Relaxed surfaces of Sr2Zn3 (Cmcm)

Miller indices refer to the conventional cell with roughly a = 4.3 Å, b = 28.4 Å, c = 4.6 Å. A slab's termination, or an adsorbate's site, needn't be the most stable one. Unless it was free, the lattice is the bulk crystal's, which may come from another functional.

A (010) slab (4 Sr and 6 Zn atoms), relaxed in RPBE:
10
Lattice="4.6096 0 0 0 4.5054 0 0 0 27.0042" pbc="T T F"
Sr 3.457 0 7.717
Zn 1.152 2.253 8.827
Zn 3.457 2.253 10.164
Sr 1.152 0 11.53
Zn 3.457 2.253 12.829
Zn 1.152 2.253 14.175
Sr 3.457 0 15.475
Zn 1.152 2.253 16.84
Zn 3.457 2.253 18.178
Sr 1.152 0 19.287
